Relaxed crystal structures

Lu12BiTa3O28 (P2), relaxed in r2SCANh:
{"group": "P2", "cell": {"a": 7.341, "b": 7.418, "c": 10.349, "beta": 89.51}, "sites": [["Lu", "1a", 0, 0.0386, 0], ["Lu", "1c", 0.5, 0.9915, 0], ["Lu", "1b", 0, 0.567, 0.5], ["Lu", "1d", 0.5, 0.493, 0.5], ["Bi", "1a", 0, 0.5289, 0], ["Ta", "1c", 0.5, 0.5266, 0], ["Ta", "1b", 0, 0.0316, 0.5], ["Ta", "1d", 0.5, 1.027, 0.5], ["Lu", "2e", 0.7578, 0.2607, 0.2684], ["Lu", "2e", 0.2566, 0.7982, 0.7329], ["Lu", "2e", 0.7535, 0.7626, 0.7644], ["Lu", "2e", 0.2611, 0.2955, 0.2342], ["O", "2e", 0.254, 0.029, 0.1298], ["O", "2e", 0.2485, 0.53, 0.6305], ["O", "2e", 0.2493, 0.0293, 0.5706], ["O", "2e", 0.256, 0.5299, 0.0819], ["O", "2e", 0.2529, 0.0308, 0.859], ["O", "2e", 0.2518, 0.5287, 0.3623], ["O", "2e", 0.0467, 0.2083, 0.3699], ["O", "2e", 0.5418, 0.8488, 0.6296], ["O", "2e", 0.0335, 0.7364, 0.8714], ["O", "2e", 0.5523, 0.3513, 0.1293], ["O", "2e", 0.4762, 0.2364, 0.3768], ["O", "2e", 0.9735, 0.8217, 0.6228], ["O", "2e", 0.4678, 0.736, 0.8775], ["O", "2e", 0.9777, 0.3169, 0.1277]]}

Lu12AuTa3O28 (P2), relaxed in r2SCANh:
{"group": "P2", "cell": {"a": 7.285, "b": 7.398, "c": 10.312, "beta": 89.83}, "sites": [["Lu", "1a", 0, 0.0386, 0], ["Lu", "1c", 0.5, 0.9934, 0], ["Lu", "1b", 0, 0.5662, 0.5], ["Lu", "1d", 0.5, 0.4937, 0.5], ["Au", "1a", 0, 0.5291, 0], ["Ta", "1c", 0.5, 0.5271, 0], ["Ta", "1b", 0, 0.0323, 0.5], ["Ta", "1d", 0.5, 0.0265, 0.5], ["Lu", "2e", 0.7567, 0.2629, 0.2672], ["Lu", "2e", 0.2565, 0.7963, 0.734], ["Lu", "2e", 0.7568, 0.7618, 0.7669], ["Lu", "2e", 0.257, 0.297, 0.2321], ["O", "2e", 0.2535, 0.0299, 0.1301], ["O", "2e", 0.2491, 0.5301, 0.6307], ["O", "2e", 0.2495, 0.0295, 0.5715], ["O", "2e", 0.2459, 0.5299, 0.0745], ["O", "2e", 0.2521, 0.0306, 0.8594], ["O", "2e", 0.2502, 0.5292, 0.3615], ["O", "2e", 0.0439, 0.2099, 0.3689], ["O", "2e", 0.5419, 0.8473, 0.6299], ["O", "2e", 0.0322, 0.7338, 0.8764], ["O", "2e", 0.5439, 0.3509, 0.1304], ["O", "2e", 0.4749, 0.2366, 0.3764], ["O", "2e", 0.9748, 0.8222, 0.6238], ["O", "2e", 0.4734, 0.735, 0.8767], ["O", "2e", 0.9756, 0.3228, 0.1237]]}

Lu12AgTa3O28 (P2), relaxed in r2SCANh:
{"group": "P2", "cell": {"a": 7.284, "b": 7.388, "c": 10.306, "beta": 89.92}, "sites": [["Lu", "1a", 0, 0.0386, 0], ["Lu", "1c", 0.5, 0.9936, 0], ["Lu", "1b", 0, 0.5649, 0.5], ["Lu", "1d", 0.5, 0.4935, 0.5], ["Ag", "1a", 0, 0.5288, 0], ["Ta", "1c", 0.5, 0.5265, 0], ["Ta", "1b", 0, 0.0318, 0.5], ["Ta", "1d", 0.5, 0.026, 0.5], ["Lu", "2e", 0.7562, 0.2626, 0.2673], ["Lu", "2e", 0.2573, 0.7954, 0.7336], ["Lu", "2e", 0.7578, 0.7607, 0.7679], ["Lu", "2e", 0.2561, 0.2971, 0.2312], ["O", "2e", 0.2537, 0.0294, 0.1299], ["O", "2e", 0.2493, 0.5295, 0.6306], ["O", "2e", 0.2497, 0.029, 0.5714], ["O", "2e", 0.2465, 0.5298, 0.0748], ["O", "2e", 0.2517, 0.0298, 0.8592], ["O", "2e", 0.2499, 0.5287, 0.3615], ["O", "2e", 0.0435, 0.21, 0.3689], ["O", "2e", 0.5422, 0.8463, 0.63], ["O", "2e", 0.0334, 0.735, 0.8765], ["O", "2e", 0.5436, 0.349, 0.1301], ["O", "2e", 0.4748, 0.2362, 0.3762], ["O", "2e", 0.9751, 0.8216, 0.624], ["O", "2e", 0.4737, 0.7348, 0.8767], ["O", "2e", 0.9752, 0.3208, 0.1239]]}

Lu11AgTa4O28 (C2), relaxed in r2SCANh:
{"group": "C2", "cell": {"a": 10.259, "b": 7.547, "c": 14.451, "beta": 89.65}, "sites": [["Ag", "2a", 0, -0.0008, 0], ["Lu", "4c", 0.0001, 0.9541, 0.2498], ["Lu", "2b", 0, 0.0439, 0.5], ["Ta", "2a", 0, 0.4958, 0], ["Ta", "4c", 0.0026, 0.4976, 0.2483], ["Ta", "2b", 0, 0.503, 0.5], ["Lu", "4c", 0.7339, 0.2319, 0.3784], ["Lu", "4c", 0.2714, 0.7649, 0.1231], ["Lu", "4c", 0.733, 0.7686, 0.3694], ["Lu", "4c", 0.2693, 0.2299, 0.1143], ["O", "4c", 0.876, -0.0032, 0.1178], ["O", "4c", 0.1301, 0.0002, 0.3732], ["O", "4c", 0.4235, 0.0007, 0.1257], ["O", "4c", 0.5743, 0.0009, 0.3744], ["O", "4c", 0.1348, -0.002, 0.115], ["O", "4c", 0.86, -0.0005, 0.3744], ["O", "4c", 0.631, 0.1739, 0.0254], ["O", "4c", 0.3751, 0.8198, 0.2735], ["O", "4c", 0.6361, 0.8283, 0.2236], ["O", "4c", 0.3693, 0.1756, 0.4756], ["O", "4c", 0.6266, 0.2094, 0.2361], ["O", "4c", 0.3767, 0.7929, 0.4877], ["O", "4c", 0.6315, 0.8124, 0.0145], ["O", "4c", 0.379, 0.2076, 0.262]]}

Lu11AgTa4O28 (P1), no spin, relaxed in r2SCANh:
{"group": "P1", "cell": {"a": 7.334, "b": 10.33, "c": 7.333, "alpha": 88.98, "beta": 90.26, "gamma": 90.98}, "sites": [["Ag", "1a", 0.2458, 0.2496, 0.7477], ["Lu", "1a", 0.0306, -0.0069, 0.0049], ["Lu", "1a", 0.9721, 0.0058, 0.4957], ["Lu", "1a", 0.5222, 0.5068, -0.0009], ["Lu", "1a", 0.4602, 0.4887, 0.498], ["Lu", "1a", 0.7709, 0.7357, 0.2614], ["Lu", "1a", 0.7675, 0.2745, 0.7419], ["Lu", "1a", 0.2382, 0.7271, 0.2409], ["Lu", "1a", 0.7371, 0.7691, 0.7535], ["Lu", "1a", 0.2543, 0.2244, 0.261], ["Lu", "1a", 0.2722, 0.7598, 0.7377], ["Lu", "1a", 0.7257, 0.2382, 0.2361], ["Ta", "1a", 0.5103, 0, -0.0038], ["Ta", "1a", 0.4973, -0.0057, 0.4938], ["Ta", "1a", -0.0086, 0.5022, 0.0041], ["Ta", "1a", 0.9924, 0.5006, 0.5006], ["O", "1a", -0.0208, 0.1251, 0.2402], ["O", "1a", 0.0091, 0.8719, 0.749], ["O", "1a", 0.5059, 0.6242, 0.2506], ["O", "1a", 0.4831, 0.3599, 0.7525], ["O", "1a", -0.0081, 0.583, 0.2533], ["O", "1a", 0.9794, 0.4448, 0.7543], ["O", "1a", 0.5076, 0.0709, 0.2429], ["O", "1a", 0.4994, 0.9288, 0.7485], ["O", "1a", 0.015, 0.862, 0.2574], ["O", "1a", 0.0096, 0.1496, 0.7476], ["O", "1a", 0.481, 0.3573, 0.2513], ["O", "1a", 0.5068, 0.6346, 0.7448], ["O", "1a", 0.1225, 0.3698, 0.1061], ["O", "1a", 0.8292, 0.6352, 0.5484], ["O", "1a", 0.8002, 0.3755, 0.4548], ["O", "1a", 0.2027, 0.6165, 0.9608], ["O", "1a", 0.702, 0.881, 0.0395], ["O", "1a", 0.2729, 0.0865, 0.5029], ["O", "1a", 0.3554, 0.8417, 0.4537], ["O", "1a", 0.6832, 0.1334, 0.9452], ["O", "1a", 0.197, 0.3569, 0.5042], ["O", "1a", 0.7906, 0.633, 0.9809], ["O", "1a", 0.7668, 0.3837, 0.0186], ["O", "1a", 0.2141, 0.6109, 0.5227], ["O", "1a", 0.7162, 0.8795, 0.4719], ["O", "1a", 0.2906, 0.1301, 0.9707], ["O", "1a", 0.2985, 0.8764, 0.025], ["O", "1a", 0.6963, 0.1261, 0.5342]]}

Lu11AgTa4O28 (P1), relaxed in r2SCANh:
{"group": "P1", "cell": {"a": 6.397, "b": 6.269, "c": 14.685, "alpha": 89.35, "beta": 91.06, "gamma": 109.2}, "sites": [["Ag", "1a", 1.0053, 0.5072, 0.3718], ["Lu", "1a", 0.9671, 0.4968, 0.8808], ["Lu", "1a", 0.039, 0.0236, 0.0001], ["Lu", "1a", 0.0198, 0.0291, 0.5039], ["Lu", "1a", 0.9705, 0.9682, 0.2481], ["Lu", "1a", 0.9603, 0.9668, 0.7515], ["Lu", "1a", 0.0358, 0.4875, 0.1289], ["Lu", "1a", 0.0262, 0.5006, 0.6334], ["Lu", "1a", 0.5089, 0.0401, 0.3716], ["Lu", "1a", 0.4985, 0.0351, 0.868], ["Lu", "1a", 0.5063, 0.9576, 0.1186], ["Lu", "1a", 0.4937, 0.9675, 0.6192], ["Ta", "1a", 0.5056, 0.4993, -0.0007], ["Ta", "1a", 0.4978, 0.5053, 0.5009], ["Ta", "1a", 0.5049, 0.4817, 0.2493], ["Ta", "1a", 0.4941, 0.499, 0.7489], ["O", "1a", 0.8663, 0.1093, 0.1173], ["O", "1a", 0.8671, 0.1275, 0.6256], ["O", "1a", 0.1327, 0.8593, 0.376], ["O", "1a", 0.1326, 0.8716, 0.8732], ["O", "1a", 0.4602, 0.5827, 0.1243], ["O", "1a", 0.4045, 0.5698, 0.6243], ["O", "1a", 0.5223, 0.4204, 0.3766], ["O", "1a", 0.569, 0.424, 0.8746], ["O", "1a", 0.1489, 0.8564, 0.1323], ["O", "1a", 0.1331, 0.8635, 0.6264], ["O", "1a", 0.8751, 0.1668, 0.3737], ["O", "1a", 0.8573, 0.1325, 0.8777], ["O", "1a", 0.8214, 0.5672, 0.0202], ["O", "1a", 0.777, 0.5338, 0.5401], ["O", "1a", 0.19, 0.3548, 0.2461], ["O", "1a", 0.1873, 0.438, 0.7758], ["O", "1a", 0.5209, 0.1913, 0.227], ["O", "1a", 0.4534, 0.1919, 0.7242], ["O", "1a", 0.5829, 0.8312, 0.4798], ["O", "1a", 0.5329, 0.8003, 0.9711], ["O", "1a", 0.857, 0.5729, 0.2495], ["O", "1a", 0.8285, 0.5847, 0.7415], ["O", "1a", 0.1504, 0.4377, 0.487], ["O", "1a", 0.1706, 0.4104, 0.9919], ["O", "1a", 0.4184, 0.1629, 0.0124], ["O", "1a", 0.3927, 0.1664, 0.5124], ["O", "1a", 0.593, 0.8155, 0.2698], ["O", "1a", 0.5819, 0.8338, 0.7597]]}

Lu3TaO7 (C2221), no spin, relaxed in r2SCANh:
{"group": "C222_1", "cell": {"a": 7.429, "b": 10.318, "c": 7.296}, "sites": [["Lu", "4a", 0.0387, 0, 0], ["Lu", "8c", 0.2323, 0.2674, 0.7591], ["Ta", "4a", 0.5027, 0, 0], ["O", "4b", 0, 0.1291, 0.25], ["O", "4b", 0, 0.5722, 0.25], ["O", "4b", 0, 0.8596, 0.25], ["O", "8c", 0.1794, 0.3699, 0.0467], ["O", "8c", 0.2072, 0.3765, 0.475]]}

Lu11CuTa4O28 (P1), relaxed in r2SCANh:
{"group": "P1", "cell": {"a": 6.354, "b": 6.251, "c": 14.67, "alpha": 89.48, "beta": 91.35, "gamma": 109.55}, "sites": [["Cu", "1a", 1.0127, 0.515, 0.3677], ["Lu", "1a", 0.9663, 0.496, 0.8795], ["Lu", "1a", 0.0351, 0.0211, 0.0004], ["Lu", "1a", -0.0203, -0.0436, 0.5053], ["Lu", "1a", 0.9826, 0.9795, 0.2501], ["Lu", "1a", 0.9624, 0.9704, 0.7511], ["Lu", "1a", 0.041, 0.4908, 0.1309], ["Lu", "1a", 0.0165, 0.4937, 0.6281], ["Lu", "1a", 0.5174, 0.0469, 0.3719], ["Lu", "1a", 0.4974, 0.0346, 0.8679], ["Lu", "1a", 0.5092, 0.9602, 0.1188], ["Lu", "1a", 0.4899, 0.9657, 0.618], ["Ta", "1a", 0.5065, 0.5001, -0.0006], ["Ta", "1a", 0.4784, 0.5003, 0.498], ["Ta", "1a", 0.5156, 0.4882, 0.2501], ["Ta", "1a", 0.4905, 0.497, 0.7478], ["O", "1a", 0.8709, 0.1147, 0.1185], ["O", "1a", 0.8651, 0.1227, 0.6218], ["O", "1a", 0.1277, 0.8435, 0.3733], ["O", "1a", 0.1308, 0.8702, 0.8726], ["O", "1a", 0.4616, 0.5841, 0.1249], ["O", "1a", 0.3968, 0.5652, 0.6228], ["O", "1a", 0.5289, 0.4204, 0.3769], ["O", "1a", 0.5682, 0.4256, 0.874], ["O", "1a", 0.1489, 0.8591, 0.1334], ["O", "1a", 0.1316, 0.859, 0.6291], ["O", "1a", 0.8856, 0.1946, 0.3758], ["O", "1a", 0.8567, 0.1311, 0.8777], ["O", "1a", 0.8247, 0.5698, 0.0204], ["O", "1a", 0.7837, 0.5701, 0.5341], ["O", "1a", 0.1963, 0.3698, 0.2506], ["O", "1a", 0.179, 0.4273, 0.7733], ["O", "1a", 0.5125, 0.1897, 0.2267], ["O", "1a", 0.4521, 0.1891, 0.7239], ["O", "1a", 0.5902, 0.8425, 0.4799], ["O", "1a", 0.538, 0.8038, 0.9719], ["O", "1a", 0.8638, 0.565, 0.2548], ["O", "1a", 0.8252, 0.5809, 0.7386], ["O", "1a", 0.1661, 0.4989, 0.4741], ["O", "1a", 0.171, 0.4119, 0.9913], ["O", "1a", 0.4187, 0.1628, 0.0121], ["O", "1a", 0.3811, 0.1705, 0.5134], ["O", "1a", 0.6078, 0.8239, 0.2705], ["O", "1a", 0.5798, 0.8325, 0.7587]]}

Lu11AgTa4O28 (P1), no spin, relaxed in r2SCANh:
{"group": "P1", "cell": {"a": 9.638, "b": 6.275, "c": 9.81, "alpha": 77.1, "beta": 81.9, "gamma": 101.9}, "sites": [["Ag", "1a", 0.372, 0.5088, 0.3706], ["Lu", "1a", 0.862, 0.4997, 0.8952], ["Lu", "1a", 0.0155, 0.0263, 0.9861], ["Lu", "1a", 0.5127, 0.0307, 0.4898], ["Lu", "1a", 0.7356, 0.9656, 0.7693], ["Lu", "1a", 0.2309, 0.9782, 0.2623], ["Lu", "1a", 0.1475, 0.4972, 0.1108], ["Lu", "1a", 0.6503, 0.4952, 0.6171], ["Lu", "1a", 0.6191, 0.0356, 0.1188], ["Lu", "1a", 0.1238, 0.0431, 0.6203], ["Lu", "1a", 0.3723, 0.9719, 0.8646], ["Lu", "1a", 0.8662, 0.9644, 0.3733], ["Ta", "1a", 0.2513, 0.5013, 0.7505], ["Ta", "1a", 0.7502, 0.5089, 0.2463], ["Ta", "1a", 0.4949, 0.4919, -0.0068], ["Ta", "1a", 1.0018, 0.4964, 0.5029], ["O", "1a", 0.5662, 0.1195, 0.6861], ["O", "1a", 0.0467, 0.1239, 0.1899], ["O", "1a", 0.436, 0.8609, 0.3133], ["O", "1a", 0.9441, 0.8706, 0.8056], ["O", "1a", 0.3346, 0.5927, 0.9124], ["O", "1a", 0.8401, 0.5664, 0.4088], ["O", "1a", 0.149, 0.4254, 0.6056], ["O", "1a", 0.6534, 0.4289, 0.0945], ["O", "1a", 0.2045, 0.8671, 0.0627], ["O", "1a", 0.6874, 0.8534, 0.5516], ["O", "1a", 0.308, 0.1724, 0.4361], ["O", "1a", 0.8061, 0.1347, 0.9471], ["O", "1a", 0.4307, 0.4987, 0.6649], ["O", "1a", 0.9275, 0.576, 0.1114], ["O", "1a", 0.3429, 0.3556, 0.157], ["O", "1a", 0.868, 0.4452, 0.6779], ["O", "1a", 0.4848, 0.1997, -0.034], ["O", "1a", 0.9507, 0.1833, 0.5059], ["O", "1a", 0.7477, 0.8173, 0.2085], ["O", "1a", 0.2775, 0.8265, 0.6744], ["O", "1a", 0.1684, 0.5653, 0.3274], ["O", "1a", 0.6621, 0.5945, 0.8202], ["O", "1a", 0.5628, 0.431, 0.4051], ["O", "1a", 0.0736, 0.4203, 0.9086], ["O", "1a", 0.2094, 0.1536, 0.8101], ["O", "1a", 0.7155, 0.1763, 0.3103], ["O", "1a", 0.5552, 0.8167, 0.9811], ["O", "1a", 0.0607, 0.8333, 0.4656]]}

Pb2Lu17Ta5O42 (C2), relaxed in HSEsol:
{"group": "C2", "cell": {"a": 10.289, "b": 22.21, "c": 7.274, "beta": 89.43}, "sites": [["Pb", "2a", 0, 0.0155, 0], ["Lu", "2a", 0, 0.3453, 0], ["Lu", "2a", 0, 0.6777, 0], ["Lu", "2b", 0, 0.3414, 0.5], ["Lu", "2b", 0, 0.6531, 0.5], ["Lu", "2b", 0, 0.9967, 0.5], ["Ta", "2a", 0, 0.1712, 0], ["Ta", "2a", 0, 0.5014, 0], ["Ta", "2a", 0, 0.8315, 0], ["Ta", "2b", 0, 0.1646, 0.5], ["Pb", "2b", 0, 0.4984, 0.5], ["Ta", "2b", 0, 0.8379, 0.5], ["Lu", "4c", 0.2688, 0.2559, 0.2585], ["Lu", "4c", 0.2666, 0.5915, 0.2582], ["Lu", "4c", 0.2655, 0.9211, 0.2512], ["Lu", "4c", 0.2671, 0.0784, 0.2421], ["Lu", "4c", 0.2669, 0.4088, 0.2442], ["Lu", "4c", 0.2677, 0.7452, 0.2455], ["O", "4c", 0.8704, 0.0006, 0.2384], ["O", "4c", 0.8716, 0.3338, 0.2475], ["O", "4c", 0.8704, 0.6656, 0.2499], ["O", "4c", 0.4106, -0.0003, 0.2406], ["O", "4c", 0.4274, 0.334, 0.2515], ["O", "4c", 0.4291, 0.6662, 0.2503], ["O", "4c", 0.1314, -0.001, 0.2223], ["O", "4c", 0.1403, 0.3314, 0.2482], ["O", "4c", 0.1397, 0.6684, 0.2561], ["O", "4c", 0.6267, 0.0616, 0.054], ["O", "4c", 0.6342, 0.3877, 0.0455], ["O", "4c", 0.6311, 0.7286, 0.0418], ["O", "4c", 0.6332, 0.2802, 0.4505], ["O", "4c", 0.622, 0.5959, 0.462], ["O", "4c", 0.6284, 0.9258, 0.4711], ["O", "4c", 0.6291, 0.0716, 0.4789], ["O", "4c", 0.621, 0.4089, 0.476], ["O", "4c", 0.6316, 0.7259, 0.4666], ["O", "4c", 0.6225, 0.2616, 0.0233], ["O", "4c", 0.6239, 0.6006, 0.0277], ["O", "4c", 0.6212, 0.9312, 0.0381]]}

Pb2Lu17Ta5O42 (P1), relaxed in HSEsol:
{"group": "P1", "cell": {"a": 19.015, "b": 6.339, "c": 7.268, "alpha": 90.52, "beta": 89.48, "gamma": 108.42}, "sites": [["Pb", "1a", 0.0167, 0.0488, 0.0009], ["Pb", "1a", 0.4998, 0.4975, 0.4995], ["Lu", "1a", 0.3446, 0.0342, -0.0028], ["Lu", "1a", 0.677, 0.0336, -0.0007], ["Lu", "1a", 0.3451, 1.0306, 0.4964], ["Lu", "1a", 0.6526, 0.9584, 0.5003], ["Lu", "1a", 0.9974, 0.998, 0.5017], ["Lu", "1a", 0.3206, 0.499, 0.7461], ["Lu", "1a", 0.6572, 0.4992, 0.7611], ["Lu", "1a", 0.9876, 0.4998, 0.7559], ["Lu", "1a", 0.0102, 0.504, 0.257], ["Lu", "1a", 0.3433, 0.5031, 0.2483], ["Lu", "1a", 0.6806, 0.5015, 0.2618], ["Lu", "1a", 0.1678, 0.0387, 0.7527], ["Lu", "1a", 0.5021, 0.0351, 0.7476], ["Lu", "1a", 0.8322, 0.0332, 0.7356], ["Lu", "1a", 0.1674, 0.9641, 0.256], ["Lu", "1a", 0.4986, 0.9628, 0.2434], ["Lu", "1a", 0.8335, 0.9653, 0.229], ["Ta", "1a", 0.1702, 0.5161, 0.0014], ["Ta", "1a", 0.5014, 0.5016, 0.0005], ["Ta", "1a", 0.8322, 0.4943, -0.0044], ["Ta", "1a", 0.1617, 0.4891, 0.5015], ["Ta", "1a", 0.8396, 0.5171, 0.4958], ["O", "1a", 0.2877, 0.128, 0.2497], ["O", "1a", 0.623, 0.131, 0.2534], ["O", "1a", 0.9601, 0.1281, 0.2294], ["O", "1a", 0.042, 0.8745, 0.7719], ["O", "1a", 0.3767, 0.8675, 0.7479], ["O", "1a", 0.7111, 0.8727, 0.7457], ["O", "1a", 0.1397, 0.5705, 0.2519], ["O", "1a", 0.4697, 0.5829, 0.2404], ["O", "1a", 0.8115, 0.5815, 0.2466], ["O", "1a", 0.1878, 0.4248, 0.751], ["O", "1a", 0.5295, 0.4145, 0.7594], ["O", "1a", 0.8606, 0.424, 0.7441], ["O", "1a", 0.0452, 0.8618, 0.2264], ["O", "1a", 0.3771, 0.8602, 0.2454], ["O", "1a", 0.7159, 0.8661, 0.256], ["O", "1a", 0.2845, 0.1335, 0.7437], ["O", "1a", 0.6228, 0.1408, 0.7482], ["O", "1a", 0.9534, 0.1326, 0.7757], ["O", "1a", 0.2719, 0.5574, 0.0323], ["O", "1a", 0.6036, 0.5526, 0.057], ["O", "1a", 0.9327, 0.5293, 0.0486], ["O", "1a", 0.0492, 0.3917, 0.5292], ["O", "1a", 0.3833, 0.4124, 0.5239], ["O", "1a", 0.738, 0.4592, 0.5529], ["O", "1a", 0.1365, 0.1616, 0.4718], ["O", "1a", 0.4687, 0.1526, 0.4707], ["O", "1a", 0.8342, 0.2233, 0.4293], ["O", "1a", 0.1865, 0.8232, 0.9687], ["O", "1a", 0.5208, 0.8115, 0.9521], ["O", "1a", 0.8427, 0.7926, 0.937], ["O", "1a", 0.2657, 0.559, 0.4579], ["O", "1a", 0.6164, 0.5828, 0.4817], ["O", "1a", 0.9528, 0.6168, 0.4841], ["O", "1a", 0.0598, 0.4303, 0.9655], ["O", "1a", 0.39, 0.414, 0.9583], ["O", "1a", 0.7215, 0.4066, 0.9817], ["O", "1a", 0.1418, 0.1819, 0.04], ["O", "1a", 0.4707, 0.1697, 0.0337], ["O", "1a", 0.803, 0.1612, 0.0134], ["O", "1a", 0.1685, 0.7919, 0.5491], ["O", "1a", 0.5301, 0.8427, 0.5223], ["O", "1a", 0.8673, 0.8514, 0.5129]]}

Lu12AuTa3O28 (P-1), relaxed in r2SCANh:
{"group": "P-1", "cell": {"a": 7.316, "b": 10.307, "c": 7.315, "alpha": 89.87, "beta": 90, "gamma": 90.09}, "sites": [["Lu", "1a", 0, 0, 0], ["Lu", "1b", 0, 0, 0.5], ["Lu", "1e", 0.5, 0.5, 0], ["Lu", "1h", 0.5, 0.5, 0.5], ["Au", "1d", 0.5, 0, 0], ["Ta", "1f", 0.5, 0, 0.5], ["Ta", "1c", 0, 0.5, 0], ["Ta", "1g", 0, 0.5, 0.5], ["Lu", "2i", 0.2719, 0.2358, 0.2502], ["Lu", "2i", 0.7371, 0.2308, 0.2496], ["Lu", "2i", 0.762, 0.7312, 0.2496], ["Lu", "2i", 0.2287, 0.7358, 0.251], ["O", "2i", 1.0062, 0.1307, 0.2532], ["O", "2i", 0.4932, 0.6308, 0.2493], ["O", "2i", -0.0067, 0.8606, 0.2511], ["O", "2i", 0.5077, 0.3628, 0.2504], ["O", "2i", 0.5021, 0.0738, 0.2459], ["O", "2i", 0.9971, 0.5704, 0.2496], ["O", "2i", 0.7119, 0.1199, 0.9715], ["O", "2i", 0.2996, 0.1285, 0.9729], ["O", "2i", 0.7059, 0.1193, 0.5332], ["O", "2i", 0.3135, 0.132, 0.5343], ["O", "2i", 0.189, 0.6321, 0.967], ["O", "2i", 0.7928, 0.6203, 0.9672], ["O", "2i", 0.1896, 0.6317, 0.5325], ["O", "2i", 0.7925, 0.6196, 0.5319]]}

Lu12AuTa3O28 (P2), relaxed in r2SCANh:
{"group": "P2", "cell": {"a": 7.398, "b": 7.515, "c": 10.205, "beta": 87.71}, "sites": [["Lu", "1a", 0, 0.07, 0], ["Lu", "1c", 0.5, 0.9999, 0], ["Lu", "1b", 0, 0.5791, 0.5], ["Lu", "1d", 0.5, 0.501, 0.5], ["Au", "1a", 0, 0.5047, 0], ["Ta", "1c", 0.5, 0.5346, 0], ["Ta", "1b", 0, 0.0397, 0.5], ["Ta", "1d", 0.5, 0.0421, 0.5], ["Lu", "2e", 0.7659, 0.2719, 0.2647], ["Lu", "2e", 0.2602, 0.8096, 0.732], ["Lu", "2e", 0.7334, 0.7717, 0.7636], ["Lu", "2e", 0.2726, 0.3091, 0.233], ["O", "2e", 0.2641, 0.0383, 0.1349], ["O", "2e", 0.2422, 0.5398, 0.6391], ["O", "2e", 0.2472, 0.036, 0.5657], ["O", "2e", 0.2767, 0.5458, 0.1061], ["O", "2e", 0.2395, 0.0379, 0.8564], ["O", "2e", 0.2582, 0.5391, 0.3723], ["O", "2e", 0.0514, 0.2133, 0.3705], ["O", "2e", 0.5293, 0.8578, 0.6306], ["O", "2e", 0.0058, 0.7631, 0.9284], ["O", "2e", 0.5707, 0.3551, 0.1228], ["O", "2e", 0.4846, 0.245, 0.3756], ["O", "2e", 0.9782, 0.8263, 0.632], ["O", "2e", 0.449, 0.7501, 0.8814], ["O", "2e", 1.0033, 0.3107, 0.1282]]}
